Relaxed structures from a DFT study of SiOC(CH3)(CHC(CH3)(O)) adsorbed on Co(0001)

They can include metastable forms and reference structures, such as a clean host or a free molecule. Learned potentials proposed many of the starting structures, and made any amorphous part.

A slab (C5Co64H7O2Si, net moment 101.9 μB), relaxed in rev-vdW-DF2 with the first 32 atoms held:
79
Lattice="9.913 0 0 -4.9565 8.5849 0 0 0 25" pbc="T T F"
Co 0 1.431 6
Co 2.478 1.431 6
Co 4.957 1.431 6
Co 7.435 1.431 6
Co -1.239 3.577 6
Co 1.239 3.577 6
Co 3.717 3.577 6
Co 6.196 3.577 6
Co -2.478 5.723 6
Co 0 5.723 6
Co 2.478 5.723 6
Co 4.957 5.723 6
Co -3.717 7.87 6
Co -1.239 7.87 6
Co 1.239 7.87 6
Co 3.717 7.87 6
Co 1.239 0.715 8.001
Co 3.717 0.715 8.001
Co 6.196 0.715 8.001
Co 8.674 0.715 8.001
Co 0 2.862 8.001
Co 2.478 2.862 8.001
Co 4.957 2.862 8.001
Co 7.435 2.862 8.001
Co -1.239 5.008 8.001
Co 1.239 5.008 8.001
Co 3.717 5.008 8.001
Co 6.196 5.008 8.001
Co -2.478 7.154 8.001
Co 0 7.154 8.001
Co 2.478 7.154 8.001
Co 4.957 7.154 8.001
Co -0.008 1.413 10.043
Co 2.484 1.442 10.035
Co 4.961 1.448 10.038
Co 7.443 1.429 10.046
Co 1.241 3.577 10.024
Co -0.008 5.716 10.048
Co 2.5 5.707 10.048
Co 4.952 5.711 10.026
Co -3.694 7.88 9.978
Co -1.234 7.877 10.024
Co 1.222 7.88 9.987
Co 3.705 7.872 10.02
Co -1.237 3.571 10.062
Co 3.731 3.6 10.062
Co 6.217 3.576 10.06
Co -2.474 5.716 10.057
Co 2.344 7.149 11.93
Co -2.467 7.18 11.947
Co 5.036 7.207 11.897
Co 1.262 0.713 11.97
Co 3.723 0.723 11.968
Co 6.181 0.707 11.957
Co 8.68 0.664 12.045
Co 0.048 2.813 11.952
Co 7.482 2.793 12.04
Co 2.477 2.869 11.965
Co 4.958 2.869 11.996
Co 1.231 4.99 11.973
Co 6.158 5.072 12.023
Co -0.033 7.143 11.963
Co -1.224 4.974 12.063
Co 3.701 5.042 12.208
O -2.288 4.017 13.599
Si 3.682 7.07 13.614
C 5.242 4.213 13.817
H 5.26 3.082 13.881
C 6.571 4.793 13.986
C 3.952 4.782 14.239
H 2.939 2.872 14.486
H -1.994 6.285 14.704
C 2.97 3.875 14.943
H 1.958 4.303 14.92
O 3.987 6.049 14.917
C -2.96 5.844 14.99
H -3.709 6.633 15.087
H 3.275 3.769 16.002
H -2.838 5.362 15.977

A slab (C5Co64H7O2Si, net moment 102.3 μB), relaxed in rev-vdW-DF2 with the first 32 atoms held:
79
Lattice="9.913 0 0 -4.9565 8.5849 0 0 0 25" pbc="T T F"
Co 0 1.431 6
Co 2.478 1.431 6
Co 4.957 1.431 6
Co 7.435 1.431 6
Co -1.239 3.577 6
Co 1.239 3.577 6
Co 3.717 3.577 6
Co 6.196 3.577 6
Co -2.478 5.723 6
Co 0 5.723 6
Co 2.478 5.723 6
Co 4.957 5.723 6
Co -3.717 7.87 6
Co -1.239 7.87 6
Co 1.239 7.87 6
Co 3.717 7.87 6
Co 1.239 0.715 8.001
Co 3.717 0.715 8.001
Co 6.196 0.715 8.001
Co 8.674 0.715 8.001
Co 0 2.862 8.001
Co 2.478 2.862 8.001
Co 4.957 2.862 8.001
Co 7.435 2.862 8.001
Co -1.239 5.008 8.001
Co 1.239 5.008 8.001
Co 3.717 5.008 8.001
Co 6.196 5.008 8.001
Co -2.478 7.154 8.001
Co 0 7.154 8.001
Co 2.478 7.154 8.001
Co 4.957 7.154 8.001
Co 0.005 1.431 10.033
Co 4.94 1.398 10.019
Co 7.436 1.43 10.032
Co -1.231 3.575 10.026
Co 1.239 3.585 10.018
Co 3.713 3.586 10.03
Co 6.218 3.594 9.991
Co 2.478 5.72 10.027
Co 4.961 5.717 10.036
Co -3.704 7.863 10.043
Co 1.237 7.862 10.05
Co 3.723 7.867 10.034
Co 2.505 1.42 10.057
Co -2.473 5.734 10.054
Co 0.005 5.732 10.056
Co -1.235 7.875 10.09
Co 5.032 2.835 11.882
Co 1.208 0.731 11.962
Co 6.222 0.734 11.977
Co 8.672 0.712 11.973
Co 0.006 2.859 11.971
Co 2.427 2.85 11.989
Co 7.44 2.861 11.961
Co -1.236 4.957 11.962
Co 1.25 5 11.985
Co 6.186 4.987 11.985
Co 3.721 5.074 12.03
Co -2.528 7.124 12.037
Co 0.056 7.131 12.047
Co 2.489 7.153 11.972
Co 4.954 7.154 11.97
Co 3.709 0.789 12.174
O -1.237 7.668 13.486
Si 3.83 3.495 13.591
C 3.655 0.268 14.172
H 1.494 0.197 14.34
C 4.92 0.702 14.764
H 0.76 8.537 14.811
C 2.376 0.461 14.949
O 4.257 2.96 15.139
H 6.947 3.11 15.225
H 2.27 1.492 15.304
C 5.173 1.94 15.269
H -2.559 8.372 15.825
C 6.462 2.361 15.878
H 7.142 1.51 16.003
H 6.29 2.842 16.853

A slab (C5Co64H7O2Si, net moment 101.8 μB), relaxed in rev-vdW-DF2 with the first 32 atoms held:
79
Lattice="9.913 0 0 -4.9565 8.5849 0 0 0 25" pbc="T T F"
Co 0 1.431 6
Co 2.478 1.431 6
Co 4.957 1.431 6
Co 7.435 1.431 6
Co -1.239 3.577 6
Co 1.239 3.577 6
Co 3.717 3.577 6
Co 6.196 3.577 6
Co -2.478 5.723 6
Co 0 5.723 6
Co 2.478 5.723 6
Co 4.957 5.723 6
Co -3.717 7.87 6
Co -1.239 7.87 6
Co 1.239 7.87 6
Co 3.717 7.87 6
Co 1.239 0.715 8.001
Co 3.717 0.715 8.001
Co 6.196 0.715 8.001
Co 8.674 0.715 8.001
Co 0 2.862 8.001
Co 2.478 2.862 8.001
Co 4.957 2.862 8.001
Co 7.435 2.862 8.001
Co -1.239 5.008 8.001
Co 1.239 5.008 8.001
Co 3.717 5.008 8.001
Co 6.196 5.008 8.001
Co -2.478 7.154 8.001
Co 0 7.154 8.001
Co 2.478 7.154 8.001
Co 4.957 7.154 8.001
Co 0.011 1.434 10.03
Co 7.452 1.437 10.033
Co -1.248 3.567 10.037
Co 3.723 3.578 10.021
Co -2.471 5.725 10.026
Co 0.011 5.691 9.983
Co 2.471 5.728 10.04
Co 4.956 5.721 10.025
Co -3.722 7.871 10.028
Co -1.25 7.911 10.03
Co 1.25 7.874 10.039
Co 3.711 7.862 10.032
Co 2.501 1.427 10.061
Co 4.947 1.419 10.056
Co 1.246 3.575 10.051
Co 6.194 3.558 10.062
Co 3.704 5.037 11.948
Co -0.089 7.083 11.884
Co 1.249 0.708 11.966
Co 8.733 0.689 11.96
Co 6.255 0.755 11.989
Co 0.002 2.861 11.973
Co 2.466 2.868 11.978
Co 4.895 2.904 12.019
Co -1.249 5.003 11.955
Co 1.22 5.022 11.994
Co 6.193 5.028 11.953
Co 4.965 7.148 11.967
Co -2.488 7.155 11.965
Co 7.457 2.854 12.059
Co 2.516 7.15 12.059
Co 3.737 0.683 12.208
O 6.513 2.047 13.641
Si 1.01 7.709 13.633
C 4.108 2.015 13.956
C 5.383 2.729 13.963
C 3.936 0.595 14.253
H 3.259 2.636 14.283
H 6.401 4.543 14.541
H 1.807 0.736 14.654
H -2.461 7.684 14.842
O 0.102 8.501 14.803
C 5.57 3.905 14.885
H 4.656 4.512 14.948
C 2.689 0.172 14.991
H 5.822 3.533 15.895
H 2.837 0.345 16.074

A slab (C5Co64H7O2Si, net moment 102.4 μB), relaxed in rev-vdW-DF2 with the first 32 atoms held:
79
Lattice="9.913 0 0 -4.9565 8.5849 0 0 0 25" pbc="T T F"
Co 0 1.431 6
Co 2.478 1.431 6
Co 4.957 1.431 6
Co 7.435 1.431 6
Co -1.239 3.577 6
Co 1.239 3.577 6
Co 3.717 3.577 6
Co 6.196 3.577 6
Co -2.478 5.723 6
Co 0 5.723 6
Co 2.478 5.723 6
Co 4.957 5.723 6
Co -3.717 7.87 6
Co -1.239 7.87 6
Co 1.239 7.87 6
Co 3.717 7.87 6
Co 1.239 0.715 8.001
Co 3.717 0.715 8.001
Co 6.196 0.715 8.001
Co 8.674 0.715 8.001
Co 0 2.862 8.001
Co 2.478 2.862 8.001
Co 4.957 2.862 8.001
Co 7.435 2.862 8.001
Co -1.239 5.008 8.001
Co 1.239 5.008 8.001
Co 3.717 5.008 8.001
Co 6.196 5.008 8.001
Co -2.478 7.154 8.001
Co 0 7.154 8.001
Co 2.478 7.154 8.001
Co 4.957 7.154 8.001
Co -0.015 1.416 10.038
Co 2.477 1.434 10.026
Co 4.981 1.422 10.044
Co -1.232 3.588 10.034
Co 1.25 3.587 10
Co 3.719 3.575 10.028
Co 6.184 3.596 9.992
Co -2.48 5.718 10.037
Co 2.482 5.726 10.044
Co 4.957 5.727 10.042
Co -3.713 7.868 10.028
Co -1.229 7.862 10.05
Co 7.443 1.403 10.056
Co 0.001 5.73 10.052
Co 1.239 7.869 10.062
Co 3.71 7.873 10.07
Co 0.069 2.839 11.946
Co 7.357 2.853 11.91
Co 1.257 0.709 11.967
Co 3.695 0.743 11.956
Co 2.485 2.86 11.967
Co 4.957 2.866 11.957
Co 1.24 4.957 11.969
Co 3.73 4.993 11.974
Co 6.197 5.003 11.995
Co -1.248 5.064 12.034
Co 2.518 7.094 12.017
Co 4.974 7.148 11.968
Co -2.487 7.157 11.973
Co -0.047 7.159 12.04
Co 8.72 0.74 12.087
Co 6.226 0.757 12.102
O 1.291 7.778 13.474
Si -1.271 3.478 13.59
C 6.65 0.38 14.056
C 8.081 0.327 14.418
H 3.526 7.893 14.469
H 4.645 0.94 14.631
C 5.671 1.002 15.02
C 8.881 1.298 14.966
H 1.07 1.669 15.016
O -1.422 2.612 15.051
H 5.924 2.054 15.199
H -4.341 8.562 15.386
C 0.326 1.028 15.518
H 5.721 0.463 15.985
H 0.345 1.281 16.59

A slab (C5Co64H7O2Si, net moment 102.3 μB), relaxed in rev-vdW-DF2 with the first 32 atoms held:
79
Lattice="9.913 0 0 -4.9565 8.5849 0 0 0 25" pbc="T T F"
Co 0 1.431 6
Co 2.478 1.431 6
Co 4.957 1.431 6
Co 7.435 1.431 6
Co -1.239 3.577 6
Co 1.239 3.577 6
Co 3.717 3.577 6
Co 6.196 3.577 6
Co -2.478 5.723 6
Co 0 5.723 6
Co 2.478 5.723 6
Co 4.957 5.723 6
Co -3.717 7.87 6
Co -1.239 7.87 6
Co 1.239 7.87 6
Co 3.717 7.87 6
Co 1.239 0.715 8.001
Co 3.717 0.715 8.001
Co 6.196 0.715 8.001
Co 8.674 0.715 8.001
Co 0 2.862 8.001
Co 2.478 2.862 8.001
Co 4.957 2.862 8.001
Co 7.435 2.862 8.001
Co -1.239 5.008 8.001
Co 1.239 5.008 8.001
Co 3.717 5.008 8.001
Co 6.196 5.008 8.001
Co -2.478 7.154 8.001
Co 0 7.154 8.001
Co 2.478 7.154 8.001
Co 4.957 7.154 8.001
Co 2.48 1.445 10.031
Co 3.727 3.569 10.036
Co 6.201 3.565 10.035
Co -2.48 5.725 10.023
Co 0.012 5.703 10.008
Co 2.473 5.697 10.021
Co 4.953 5.719 10.025
Co -3.722 7.872 10.024
Co -1.259 7.891 9.977
Co 1.244 7.885 10.034
Co 3.728 7.9 10.003
Co -0.009 1.442 10.071
Co 4.984 1.41 10.062
Co 7.43 1.416 10.116
Co -1.246 3.566 10.053
Co 1.227 3.583 10.072
Co -1.241 5.053 11.949
Co 2.576 7.113 11.917
Co -0.125 7.159 11.888
Co 1.272 0.709 11.957
Co 3.732 0.721 11.967
Co 4.973 2.837 11.971
Co -0.009 2.89 12.043
Co 2.481 2.875 11.973
Co 7.417 2.883 12.028
Co 3.735 4.987 11.978
Co 6.188 5.022 11.959
Co 4.979 7.139 11.956
Co -2.497 7.167 11.958
Co 8.715 0.653 12.109
Co 1.257 5.059 12.066
Co 6.233 0.646 12.233
Si 1.124 6.933 13.608
O -1.292 2.984 13.678
C 8.179 0.646 14.141
C -0.872 1.779 14.092
C 6.701 0.646 14.252
H 1.101 2.529 14.599
H 6.323 2.751 14.644
H 3.685 8.351 14.6
H 0.866 0.781 14.923
H 4.923 1.674 14.923
C 0.383 1.768 14.934
O 1.359 7.971 14.889
C 6.015 1.763 15.011
H 0.096 1.999 15.976
H 6.285 1.679 16.081
